Relaxed structures from a DFT study of an adlayer of CO on Al-terminated θ-CuAl2(001)

They can include metastable forms and reference structures, such as a clean host or a free molecule. Learned potentials proposed many of the starting structures, and made any amorphous part.

A slab (Al64C8Cu24O8), relaxed in rev-vdW-DF2 with the first 48 atoms held:
104
Lattice="12.0884 0 0 0 12.0884 0 0 0 25" pbc="T T F"
Al 3.979 0.957 6
Al 10.023 0.957 6
Al 0.957 2.065 6
Al 7.001 2.065 6
Al 5.088 3.979 6
Al 11.132 3.979 6
Al 2.065 5.088 6
Al 8.11 5.088 6
Al 3.979 7.001 6
Al 10.023 7.001 6
Al 0.957 8.11 6
Al 7.001 8.11 6
Al 5.088 10.023 6
Al 11.132 10.023 6
Al 2.065 11.132 6
Al 8.11 11.132 6
Cu 0 0 7.218
Cu 6.044 0 7.218
Cu 3.022 3.022 7.218
Cu 9.066 3.022 7.218
Cu 0 6.044 7.218
Cu 6.044 6.044 7.218
Cu 3.022 9.066 7.218
Cu 9.066 9.066 7.218
Al 2.065 0.957 8.435
Al 8.11 0.957 8.435
Al 5.088 2.065 8.435
Al 11.132 2.065 8.435
Al 0.957 3.979 8.435
Al 7.001 3.979 8.435
Al 3.979 5.088 8.435
Al 10.023 5.088 8.435
Al 2.065 7.001 8.435
Al 8.11 7.001 8.435
Al 5.088 8.11 8.435
Al 11.132 8.11 8.435
Al 0.957 10.023 8.435
Al 7.001 10.023 8.435
Al 3.979 11.132 8.435
Al 10.023 11.132 8.435
Cu 0 0 9.653
Cu 6.044 0 9.653
Cu 3.022 3.022 9.653
Cu 9.066 3.022 9.653
Cu 0 6.044 9.653
Cu 6.044 6.044 9.653
Cu 3.022 9.066 9.653
Cu 9.066 9.066 9.653
Al 3.99 0.937 10.812
Al 10.021 0.964 10.826
Al 0.99 2.046 10.842
Al 5.116 3.951 10.796
Al 11.129 3.954 10.787
Al 2.068 5.046 10.831
Al 8.097 5.048 10.84
Al 3.967 7.016 10.824
Al 10.021 7.001 10.813
Al 0.943 8.091 10.806
Al 6.993 8.147 10.765
Al 11.13 10.05 10.792
Al 2.047 11.111 10.816
Al 8.09 11.106 10.787
Al 7.046 2.005 10.912
Al 5.023 10.044 10.889
Cu 3.045 2.926 12.13
Cu 9.079 2.926 12.142
Cu 0.017 6.039 12.098
Cu 2.92 9.096 12.1
Cu 9.142 9.128 12.08
Cu 6.049 12.007 12.143
Cu 0.006 12.083 12.086
Cu 6.055 6.151 12.154
Al 4.539 4.513 13.405
Al 7.575 4.5 13.448
Al 10.543 4.568 13.409
Al 7.61 7.627 13.398
Al 1.512 4.492 13.454
Al 1.513 7.513 13.512
Al 10.555 7.543 13.481
Al 4.473 7.551 13.497
Al 7.672 10.652 13.488
Al 10.558 10.657 13.497
Al 4.424 1.338 13.603
Al 10.441 1.349 13.646
Al 1.616 1.385 13.552
Al 1.542 10.639 13.567
Al 7.71 1.319 13.674
Al 4.326 10.658 13.665
C 2.986 0.125 14.175
C 6.058 2.261 14.225
C 12.081 2.296 14.235
O 6.058 3.656 14.214
O 12.06 3.684 14.219
C 3.032 5.446 14.237
C 9.036 5.541 14.205
C 12.085 8.535 14.219
C 9.114 11.778 14.211
C 5.416 9.115 14.258
O 6.804 9.131 14.274
O 9.013 6.947 14.445
O 12.076 9.924 14.415
O 3.01 6.849 14.46
O 9.086 1.012 14.909
O 2.847 10.913 14.881

A slab (Al64C10Cu24O10), relaxed in rev-vdW-DF2 with the first 48 atoms held:
108
Lattice="12.0884 0 0 0 12.0884 0 0 0 25" pbc="T T F"
Al 3.979 0.957 6
Al 10.023 0.957 6
Al 0.957 2.065 6
Al 7.001 2.065 6
Al 5.088 3.979 6
Al 11.132 3.979 6
Al 2.065 5.088 6
Al 8.11 5.088 6
Al 3.979 7.001 6
Al 10.023 7.001 6
Al 0.957 8.11 6
Al 7.001 8.11 6
Al 5.088 10.023 6
Al 11.132 10.023 6
Al 2.065 11.132 6
Al 8.11 11.132 6
Cu 0 0 7.218
Cu 6.044 0 7.218
Cu 3.022 3.022 7.218
Cu 9.066 3.022 7.218
Cu 0 6.044 7.218
Cu 6.044 6.044 7.218
Cu 3.022 9.066 7.218
Cu 9.066 9.066 7.218
Al 2.065 0.957 8.435
Al 8.11 0.957 8.435
Al 5.088 2.065 8.435
Al 11.132 2.065 8.435
Al 0.957 3.979 8.435
Al 7.001 3.979 8.435
Al 3.979 5.088 8.435
Al 10.023 5.088 8.435
Al 2.065 7.001 8.435
Al 8.11 7.001 8.435
Al 5.088 8.11 8.435
Al 11.132 8.11 8.435
Al 0.957 10.023 8.435
Al 7.001 10.023 8.435
Al 3.979 11.132 8.435
Al 10.023 11.132 8.435
Cu 0 0 9.653
Cu 6.044 0 9.653
Cu 3.022 3.022 9.653
Cu 9.066 3.022 9.653
Cu 0 6.044 9.653
Cu 6.044 6.044 9.653
Cu 3.022 9.066 9.653
Cu 9.066 9.066 9.653
Al 3.847 0.817 10.67
Al 5.143 3.987 10.705
Al 8.1 11.207 10.742
Al 0.935 2.089 10.772
Al 2.098 5.061 10.847
Al 4.024 7.006 10.844
Al 10.03 6.992 10.758
Al 7.014 8.151 10.787
Al 5.096 10.042 10.798
Al 1.926 10.991 10.801
Al 10.082 1.003 10.894
Al 7.159 1.964 10.852
Al 11.144 4.027 10.864
Al 8.131 5.071 10.877
Al 0.943 8.068 10.884
Al 11.12 10.057 10.927
Cu 3.111 9.005 11.982
Cu 5.916 0.007 12.138
Cu 3.145 3.039 12.062
Cu 6.079 6.11 12.067
Cu 9.105 3.058 12.187
Cu 0.186 6.011 12.213
Cu 8.963 9.31 12.16
Cu 0.075 12.081 12.185
C 4.036 1.232 12.657
Al 5.535 2.482 12.872
Al 1.801 1.283 13.274
Al 10.672 7.655 13.255
Al 7.683 7.663 13.412
Al 4.205 10.877 13.402
Al 7.623 11.056 13.484
Al 1.67 4.42 13.589
Al 10.419 10.723 13.638
Al 10.57 1.466 13.661
Al 10.886 4.501 13.653
Al 1.087 10.389 13.657
O 3.381 0.426 13.774
Al 4.612 7.72 13.777
Al 1.583 7.763 13.775
Al 7.528 4.62 13.859
C 2.788 9.429 13.872
C 6.076 6.074 14.05
Al 7.944 1.809 14.064
C 11.995 8.74 14.111
C 9.148 0.012 14.216
O 9.2 6.837 14.153
O 1.118 2.735 14.322
C 11.816 2.859 14.296
C 9.255 5.438 14.256
O 3.086 6.747 14.353
C 6.469 3.048 14.527
C 3.035 5.352 14.632
O 6.282 7.57 14.577
O 4.163 9.398 14.559
O 11.723 10.048 14.803
Al 4.864 4.766 14.936
O 9.316 1.192 15.131
C 7.235 10.305 15.333
O 5.585 3.314 15.625
O 7.141 10.082 16.454

A slab (Al64C10Cu24O10), relaxed in rev-vdW-DF2 with the first 48 atoms held:
108
Lattice="12.0884 0 0 0 12.0884 0 0 0 25" pbc="T T F"
Al 3.979 0.957 6
Al 10.023 0.957 6
Al 0.957 2.065 6
Al 7.001 2.065 6
Al 5.088 3.979 6
Al 11.132 3.979 6
Al 2.065 5.088 6
Al 8.11 5.088 6
Al 3.979 7.001 6
Al 10.023 7.001 6
Al 0.957 8.11 6
Al 7.001 8.11 6
Al 5.088 10.023 6
Al 11.132 10.023 6
Al 2.065 11.132 6
Al 8.11 11.132 6
Cu 0 0 7.218
Cu 6.044 0 7.218
Cu 3.022 3.022 7.218
Cu 9.066 3.022 7.218
Cu 0 6.044 7.218
Cu 6.044 6.044 7.218
Cu 3.022 9.066 7.218
Cu 9.066 9.066 7.218
Al 2.065 0.957 8.435
Al 8.11 0.957 8.435
Al 5.088 2.065 8.435
Al 11.132 2.065 8.435
Al 0.957 3.979 8.435
Al 7.001 3.979 8.435
Al 3.979 5.088 8.435
Al 10.023 5.088 8.435
Al 2.065 7.001 8.435
Al 8.11 7.001 8.435
Al 5.088 8.11 8.435
Al 11.132 8.11 8.435
Al 0.957 10.023 8.435
Al 7.001 10.023 8.435
Al 3.979 11.132 8.435
Al 10.023 11.132 8.435
Cu 0 0 9.653
Cu 6.044 0 9.653
Cu 3.022 3.022 9.653
Cu 9.066 3.022 9.653
Cu 0 6.044 9.653
Cu 6.044 6.044 9.653
Cu 3.022 9.066 9.653
Cu 9.066 9.066 9.653
Al 5.137 3.919 10.73
Al 11.157 3.998 10.704
Al 2.074 5.212 10.729
Al 2.021 11.107 10.732
Al 8.153 11.157 10.716
Al 3.97 0.906 10.752
Al 0.985 2.109 10.825
Al 0.965 8.101 10.822
Al 5.167 9.963 10.758
Al 11.134 10.021 10.79
Al 10.107 0.962 10.872
Al 7.151 2.005 10.864
Al 8.112 5.045 10.9
Al 4.054 7.062 10.876
Al 10.038 7.052 10.875
Al 7.058 8.027 10.857
Cu 3.073 9.091 11.977
Cu 9.219 3.001 12.108
Cu 5.977 5.979 12.085
Cu 8.965 9.11 12.133
Cu 0.044 6.165 12.15
Cu 0.008 11.911 12.182
Cu 6.21 11.958 12.185
Cu 3.249 3.815 12.403
C 4.532 0.834 12.723
C 1.579 2.52 12.75
Al 2.305 0.706 12.922
Al 5.38 2.547 13.057
Al 10.223 4.954 13.086
Al 11.056 1.83 13.353
Al 4.51 10.576 13.401
Al 1.137 4.493 13.514
Al 10.611 10.486 13.528
Al 7.944 10.914 13.513
Al 7.763 7.58 13.635
Al 10.537 7.628 13.602
Al 1.458 7.787 13.664
O 3.771 0.104 13.839
Al 7.983 1.583 13.793
O 0.475 2.807 13.83
Al 4.475 7.525 13.787
C 2.759 9.342 13.89
Al 1.157 10.461 13.919
Al 7.481 4.786 13.998
C 5.856 5.993 14.089
C 11.922 8.877 14.117
C 9.004 5.999 14.15
O 2.847 6.639 14.247
C 6.773 3.016 14.364
C 2.752 5.202 14.383
O 6.191 7.445 14.557
O 4.113 9.197 14.575
Al 4.571 4.652 14.719
O 9.199 7.316 14.86
C 9.938 1.191 14.986
O 5.336 3.038 14.956
O 11.764 10.123 15.007
C 8.006 10.533 15.455
O 9.995 1.04 16.154
O 8.135 10.45 16.596

A slab (Al64C10Cu24O10), relaxed in rev-vdW-DF2 with the first 48 atoms held:
108
Lattice="12.0884 0 0 0 12.0884 0 0 0 25" pbc="T T F"
Al 3.979 0.957 6
Al 10.023 0.957 6
Al 0.957 2.065 6
Al 7.001 2.065 6
Al 5.088 3.979 6
Al 11.132 3.979 6
Al 2.065 5.088 6
Al 8.11 5.088 6
Al 3.979 7.001 6
Al 10.023 7.001 6
Al 0.957 8.11 6
Al 7.001 8.11 6
Al 5.088 10.023 6
Al 11.132 10.023 6
Al 2.065 11.132 6
Al 8.11 11.132 6
Cu 0 0 7.218
Cu 6.044 0 7.218
Cu 3.022 3.022 7.218
Cu 9.066 3.022 7.218
Cu 0 6.044 7.218
Cu 6.044 6.044 7.218
Cu 3.022 9.066 7.218
Cu 9.066 9.066 7.218
Al 2.065 0.957 8.435
Al 8.11 0.957 8.435
Al 5.088 2.065 8.435
Al 11.132 2.065 8.435
Al 0.957 3.979 8.435
Al 7.001 3.979 8.435
Al 3.979 5.088 8.435
Al 10.023 5.088 8.435
Al 2.065 7.001 8.435
Al 8.11 7.001 8.435
Al 5.088 8.11 8.435
Al 11.132 8.11 8.435
Al 0.957 10.023 8.435
Al 7.001 10.023 8.435
Al 3.979 11.132 8.435
Al 10.023 11.132 8.435
Cu 0 0 9.653
Cu 6.044 0 9.653
Cu 3.022 3.022 9.653
Cu 9.066 3.022 9.653
Cu 0 6.044 9.653
Cu 6.044 6.044 9.653
Cu 3.022 9.066 9.653
Cu 9.066 9.066 9.653
Al 3.995 0.908 10.738
Al 2.08 5.134 10.694
Al 2.03 11.099 10.742
Al 8.124 11.143 10.736
Al 10.042 0.945 10.787
Al 1.01 2.179 10.818
Al 5.037 3.968 10.777
Al 11.104 4.045 10.793
Al 0.941 8.137 10.781
Al 7.049 8.068 10.848
Al 5.118 9.966 10.783
Al 7.089 2.072 10.854
Al 8.103 5.087 10.899
Al 3.986 7.046 10.89
Al 11.129 10.03 10.865
Al 10.052 7.12 10.956
Cu 0.11 6.052 12
Cu 2.986 9.037 12.03
Cu 5.891 6.005 12.079
Cu 0.032 11.999 12.135
Cu 9.203 3.103 12.176
Cu 9.036 9.182 12.173
Cu 6.193 11.994 12.173
Cu 3.152 4.117 12.646
C 4.526 0.873 12.728
C 1.711 2.639 12.73
Al 2.345 0.785 12.88
Al 11.234 2.057 13.022
Al 5.226 2.645 13.101
Al 10.292 5.045 13.39
Al 4.487 10.585 13.382
Al 7.713 7.725 13.622
Al 10.564 10.734 13.597
Al 7.92 10.98 13.553
Al 7.832 1.623 13.664
O 3.758 0.105 13.827
O 0.606 2.898 13.778
Al 4.365 7.58 13.846
Al 1.131 10.56 13.847
Al 7.393 4.865 13.9
C 11.962 6.463 13.888
C 8.852 6.156 13.995
Al 10.514 7.851 14.037
C 2.658 9.343 13.953
Al 1.031 4.636 14.056
C 5.777 6.084 14.083
C 6.72 3.084 14.338
Al 1.304 7.867 14.299
O 2.834 6.727 14.516
O 6.13 7.534 14.504
C 11.828 9.194 14.521
C 2.77 5.267 14.595
O 4.05 9.283 14.601
O 11.557 5.184 14.76
Al 4.59 4.748 14.86
O 5.314 3.101 14.989
O 9.033 7.341 14.969
O 11.769 10.601 15.056
C 7.572 10.393 15.417
O 7.412 10.137 16.528

A slab (Al64C10Cu24O10), relaxed in rev-vdW-DF2 with the first 48 atoms held:
108
Lattice="12.0884 0 0 0 12.0884 0 0 0 25" pbc="T T F"
Al 3.979 0.957 6
Al 10.023 0.957 6
Al 0.957 2.065 6
Al 7.001 2.065 6
Al 5.088 3.979 6
Al 11.132 3.979 6
Al 2.065 5.088 6
Al 8.11 5.088 6
Al 3.979 7.001 6
Al 10.023 7.001 6
Al 0.957 8.11 6
Al 7.001 8.11 6
Al 5.088 10.023 6
Al 11.132 10.023 6
Al 2.065 11.132 6
Al 8.11 11.132 6
Cu 0 0 7.218
Cu 6.044 0 7.218
Cu 3.022 3.022 7.218
Cu 9.066 3.022 7.218
Cu 0 6.044 7.218
Cu 6.044 6.044 7.218
Cu 3.022 9.066 7.218
Cu 9.066 9.066 7.218
Al 2.065 0.957 8.435
Al 8.11 0.957 8.435
Al 5.088 2.065 8.435
Al 11.132 2.065 8.435
Al 0.957 3.979 8.435
Al 7.001 3.979 8.435
Al 3.979 5.088 8.435
Al 10.023 5.088 8.435
Al 2.065 7.001 8.435
Al 8.11 7.001 8.435
Al 5.088 8.11 8.435
Al 11.132 8.11 8.435
Al 0.957 10.023 8.435
Al 7.001 10.023 8.435
Al 3.979 11.132 8.435
Al 10.023 11.132 8.435
Cu 0 0 9.653
Cu 6.044 0 9.653
Cu 3.022 3.022 9.653
Cu 9.066 3.022 9.653
Cu 0 6.044 9.653
Cu 6.044 6.044 9.653
Cu 3.022 9.066 9.653
Cu 9.066 9.066 9.653
Al 5.263 3.841 10.557
Al 2.175 5.163 10.667
Al 3.838 0.915 10.765
Al 10.1 0.977 10.836
Al 11.066 4.1 10.764
Al 8.163 5.071 10.831
Al 5.134 10.023 10.772
Al 1.973 11.049 10.776
Al 8.098 11.132 10.784
Al 7.232 1.896 10.93
Al 4.131 7.074 10.918
Al 10.082 7.069 10.867
Al 0.973 8.091 10.924
Al 7.064 8.098 10.863
Al 11.098 10.007 10.895
Al 0.942 2.242 10.971
Cu 3.138 9.073 11.981
Cu 5.957 0.013 12.145
Cu 9.165 3.039 12.096
Cu 0.245 6 12.132
Cu 6.136 6.061 12.08
Cu 8.97 9.135 12.221
Cu 0.066 11.92 12.158
Cu 4.004 4.767 12.415
C 4.185 1.102 12.766
Al 5.429 2.612 12.898
Al 2.083 0.98 13.151
C 1.066 2.676 13.153
Al 10.82 4.442 13.434
Al 1.733 4.511 13.393
Al 4.371 10.775 13.421
Al 10.665 1.395 13.459
Al 10.677 7.383 13.52
Al 7.66 11.011 13.512
Al 7.955 7.373 13.638
Al 10.434 10.636 13.616
Al 1.132 10.282 13.661
Al 7.799 4.635 13.76
Al 1.716 7.671 13.808
Al 4.73 7.706 13.769
O 3.593 0.26 13.924
Al 8.02 1.764 13.919
O 11.839 2.768 13.86
C 2.849 9.361 13.897
C 9.428 5.715 14.062
C 6.288 6.065 14.08
C 12.075 8.593 14.059
C 9.207 12.065 14.159
O 3.257 6.706 14.349
C 3.266 5.227 14.364
C 6.642 3.083 14.457
O 6.383 7.573 14.571
O 4.231 9.339 14.573
O 11.737 9.898 14.747
O 9.357 7.031 14.822
O 9.504 1.237 14.944
Al 5.077 4.73 14.9
C 7.263 10.271 15.376
O 5.842 3.316 15.624
O 7.177 10.064 16.499

A slab (Al64C10Cu24O10), relaxed in rev-vdW-DF2 with the first 48 atoms held:
108
Lattice="12.0884 0 0 0 12.0884 0 0 0 25" pbc="T T F"
Al 3.979 0.957 6
Al 10.023 0.957 6
Al 0.957 2.065 6
Al 7.001 2.065 6
Al 5.088 3.979 6
Al 11.132 3.979 6
Al 2.065 5.088 6
Al 8.11 5.088 6
Al 3.979 7.001 6
Al 10.023 7.001 6
Al 0.957 8.11 6
Al 7.001 8.11 6
Al 5.088 10.023 6
Al 11.132 10.023 6
Al 2.065 11.132 6
Al 8.11 11.132 6
Cu 0 0 7.218
Cu 6.044 0 7.218
Cu 3.022 3.022 7.218
Cu 9.066 3.022 7.218
Cu 0 6.044 7.218
Cu 6.044 6.044 7.218
Cu 3.022 9.066 7.218
Cu 9.066 9.066 7.218
Al 2.065 0.957 8.435
Al 8.11 0.957 8.435
Al 5.088 2.065 8.435
Al 11.132 2.065 8.435
Al 0.957 3.979 8.435
Al 7.001 3.979 8.435
Al 3.979 5.088 8.435
Al 10.023 5.088 8.435
Al 2.065 7.001 8.435
Al 8.11 7.001 8.435
Al 5.088 8.11 8.435
Al 11.132 8.11 8.435
Al 0.957 10.023 8.435
Al 7.001 10.023 8.435
Al 3.979 11.132 8.435
Al 10.023 11.132 8.435
Cu 0 0 9.653
Cu 6.044 0 9.653
Cu 3.022 3.022 9.653
Cu 9.066 3.022 9.653
Cu 0 6.044 9.653
Cu 6.044 6.044 9.653
Cu 3.022 9.066 9.653
Cu 9.066 9.066 9.653
Al 5.139 3.919 10.73
Al 11.157 3.998 10.705
Al 2.074 5.213 10.729
Al 2.021 11.107 10.732
Al 8.153 11.156 10.717
Al 3.97 0.906 10.752
Al 0.984 2.109 10.824
Al 0.965 8.101 10.821
Al 5.166 9.963 10.758
Al 11.133 10.021 10.791
Al 10.106 0.962 10.873
Al 7.152 2.004 10.864
Al 8.111 5.045 10.9
Al 4.054 7.063 10.876
Al 10.037 7.052 10.875
Al 7.057 8.028 10.857
Cu 3.073 9.091 11.977
Cu 9.217 3.001 12.108
Cu 5.977 5.981 12.084
Cu 8.964 9.111 12.133
Cu 0.042 6.166 12.15
Cu 0.006 11.913 12.184
Cu 6.21 11.955 12.185
Cu 3.247 3.808 12.399
C 4.533 0.834 12.722
C 1.58 2.521 12.748
Al 2.304 0.705 12.921
Al 5.382 2.547 13.057
Al 10.222 4.954 13.086
Al 11.059 1.835 13.353
Al 4.508 10.578 13.401
Al 1.139 4.498 13.513
Al 10.61 10.486 13.528
Al 7.951 10.924 13.515
Al 7.761 7.576 13.631
Al 10.537 7.629 13.602
Al 1.457 7.79 13.664
O 3.771 0.107 13.838
Al 7.984 1.587 13.801
O 0.48 2.812 13.828
Al 4.474 7.527 13.788
C 2.758 9.345 13.891
Al 1.155 10.464 13.923
Al 7.48 4.787 14
C 5.855 5.994 14.088
C 11.921 8.879 14.119
C 9.003 5.998 14.151
O 2.846 6.643 14.249
C 6.77 3.018 14.367
C 2.751 5.207 14.388
O 6.189 7.447 14.556
O 4.112 9.2 14.577
Al 4.57 4.652 14.716
O 9.198 7.316 14.858
C 9.938 1.21 14.989
O 5.334 3.038 14.957
O 11.761 10.124 15.009
C 7.94 10.491 15.451
O 9.996 1.065 16.158
O 8.026 10.368 16.592

A slab (Al64C12Cu24O12), relaxed in rev-vdW-DF2 with the first 48 atoms held:
112
Lattice="12.0884 0 0 0 12.0884 0 0 0 25" pbc="T T F"
Al 3.979 0.957 6
Al 10.023 0.957 6
Al 0.957 2.065 6
Al 7.001 2.065 6
Al 5.088 3.979 6
Al 11.132 3.979 6
Al 2.065 5.088 6
Al 8.11 5.088 6
Al 3.979 7.001 6
Al 10.023 7.001 6
Al 0.957 8.11 6
Al 7.001 8.11 6
Al 5.088 10.023 6
Al 11.132 10.023 6
Al 2.065 11.132 6
Al 8.11 11.132 6
Cu 0 0 7.218
Cu 6.044 0 7.218
Cu 3.022 3.022 7.218
Cu 9.066 3.022 7.218
Cu 0 6.044 7.218
Cu 6.044 6.044 7.218
Cu 3.022 9.066 7.218
Cu 9.066 9.066 7.218
Al 2.065 0.957 8.435
Al 8.11 0.957 8.435
Al 5.088 2.065 8.435
Al 11.132 2.065 8.435
Al 0.957 3.979 8.435
Al 7.001 3.979 8.435
Al 3.979 5.088 8.435
Al 10.023 5.088 8.435
Al 2.065 7.001 8.435
Al 8.11 7.001 8.435
Al 5.088 8.11 8.435
Al 11.132 8.11 8.435
Al 0.957 10.023 8.435
Al 7.001 10.023 8.435
Al 3.979 11.132 8.435
Al 10.023 11.132 8.435
Cu 0 0 9.653
Cu 6.044 0 9.653
Cu 3.022 3.022 9.653
Cu 9.066 3.022 9.653
Cu 0 6.044 9.653
Cu 6.044 6.044 9.653
Cu 3.022 9.066 9.653
Cu 9.066 9.066 9.653
Al 11.217 3.815 10.677
Al 5.092 3.985 10.72
Al 3.918 6.904 10.676
Al 0.926 8.153 10.705
Al 10.067 0.942 10.826
Al 7.003 2.114 10.786
Al 1.939 4.984 10.837
Al 8.177 5.087 10.785
Al 10.036 7.065 10.829
Al 5.153 9.939 10.761
Al 11.108 10.072 10.758
Al 8.103 11.101 10.804
Al 2.186 11.151 10.769
Al 4.048 1.048 10.885
Al 1.159 1.934 10.88
Al 7.148 8.022 10.905
Cu 11.804 5.797 12.021
Cu 5.961 12.033 12.019
Cu 3.171 3.16 12.122
Cu 6.083 5.852 12.089
Cu 0.129 11.908 12.078
Cu 9.265 9.138 12.154
Cu 3.4 9.014 12.306
Cu 9.474 3.115 12.381
C 4.349 7.038 12.632
C 1.512 8.3 12.613
C 7.643 2.198 12.693
C 10.572 1.217 12.782
Al 8.187 0.397 13.142
Al 1.877 6.461 13.106
Al 0.013 2.259 13.389
Al 5.741 8.19 13.39
Al 2.652 1.011 13.523
Al 7.649 4.322 13.499
Al 11.137 7.922 13.628
Al 1.768 10.274 13.57
Al 4.383 10.876 13.628
O 3.586 6.293 13.661
O 0.574 8.896 13.667
O 9.851 0.409 13.826
O 6.743 2.777 13.785
Al 5.325 1.7 13.997
C 3.64 2.746 14.033
Al 4.458 4.713 13.981
C 11.758 6.092 13.973
Al 7.611 9.782 13.957
Al 10.09 5.083 14.115
C 9.758 9.249 14.149
Al 10.805 10.96 14.086
C 0.555 11.646 14.124
C 5.965 11.946 14.051
C 6.271 5.491 14.178
O 0.987 0.922 14.409
O 7.36 11.513 14.496
Al 1.404 4.024 14.57
O 1.03 5.799 14.626
O 6.492 6.881 14.618
Al 8.29 6.931 15.016
O 3.158 3.879 15.054
O 8.655 8.764 15.114
C 9.835 4.341 15.963
O 9.636 3.759 16.944
C 8.088 6.566 17.047
O 8.209 6.103 18.09

A slab (Al64C12Cu24O12), relaxed in rev-vdW-DF2 with the first 48 atoms held:
112
Lattice="12.0884 0 0 0 12.0884 0 0 0 25" pbc="T T F"
Al 3.979 0.957 6
Al 10.023 0.957 6
Al 0.957 2.065 6
Al 7.001 2.065 6
Al 5.088 3.979 6
Al 11.132 3.979 6
Al 2.065 5.088 6
Al 8.11 5.088 6
Al 3.979 7.001 6
Al 10.023 7.001 6
Al 0.957 8.11 6
Al 7.001 8.11 6
Al 5.088 10.023 6
Al 11.132 10.023 6
Al 2.065 11.132 6
Al 8.11 11.132 6
Cu 0 0 7.218
Cu 6.044 0 7.218
Cu 3.022 3.022 7.218
Cu 9.066 3.022 7.218
Cu 0 6.044 7.218
Cu 6.044 6.044 7.218
Cu 3.022 9.066 7.218
Cu 9.066 9.066 7.218
Al 2.065 0.957 8.435
Al 8.11 0.957 8.435
Al 5.088 2.065 8.435
Al 11.132 2.065 8.435
Al 0.957 3.979 8.435
Al 7.001 3.979 8.435
Al 3.979 5.088 8.435
Al 10.023 5.088 8.435
Al 2.065 7.001 8.435
Al 8.11 7.001 8.435
Al 5.088 8.11 8.435
Al 11.132 8.11 8.435
Al 0.957 10.023 8.435
Al 7.001 10.023 8.435
Al 3.979 11.132 8.435
Al 10.023 11.132 8.435
Cu 0 0 9.653
Cu 6.044 0 9.653
Cu 3.022 3.022 9.653
Cu 9.066 3.022 9.653
Cu 0 6.044 9.653
Cu 6.044 6.044 9.653
Cu 3.022 9.066 9.653
Cu 9.066 9.066 9.653
Al 11.175 3.87 10.733
Al 5.075 3.992 10.727
Al 3.933 6.897 10.675
Al 0.953 8.134 10.746
Al 11.172 10.039 10.692
Al 10.051 0.915 10.826
Al 4.016 1.021 10.835
Al 1.097 1.974 10.825
Al 6.976 2.114 10.771
Al 1.941 4.988 10.813
Al 8.165 5.06 10.816
Al 10.017 7.039 10.82
Al 5.201 9.891 10.772
Al 2.15 11.134 10.774
Al 8.079 11.069 10.817
Al 7.219 7.995 11.079
Cu 11.858 5.914 12.013
Cu 5.91 12.035 12.034
Cu 3.122 3.114 12.098
Cu 6.116 5.824 12.118
Cu 9.349 9.193 12.127
Cu 0.087 11.911 12.083
Cu 9.4 3.058 12.318
Cu 3.382 8.975 12.273
C 4.354 6.958 12.627
C 7.589 2.124 12.674
C 1.544 8.223 12.66
C 10.602 1.216 12.779
Al 8.244 0.364 13.103
Al 1.879 6.379 13.151
Al 0.049 2.292 13.365
Al 2.671 0.956 13.459
Al 5.605 8.145 13.529
Al 1.771 10.278 13.537
Al 7.66 4.245 13.618
Al 10.11 5.108 13.622
O 3.586 6.191 13.652
O 0.645 8.867 13.71
Al 7.51 9.819 13.739
Al 4.414 10.761 13.672
O 6.762 2.699 13.82
Al 11.201 7.927 13.76
O 9.873 0.45 13.851
Al 5.321 1.653 14.016
C 3.653 2.706 13.987
Al 4.463 4.63 13.985
C 11.757 6.07 14.033
Al 8.239 7.107 14.007
C 9.82 9.284 14.112
C 0.549 11.64 14.103
C 5.943 11.904 14.075
C 6.269 5.438 14.209
O 1.021 0.914 14.374
Al 10.774 11.036 14.363
O 7.361 11.508 14.45
O 1.017 5.724 14.648
O 6.486 6.816 14.661
Al 1.313 3.954 14.851
O 8.592 8.788 14.863
O 3.126 3.769 15.028
C 10.715 11.358 16.434
C 0.697 3.577 16.797
O 11.001 11.405 17.538
O 0.151 3.044 17.654
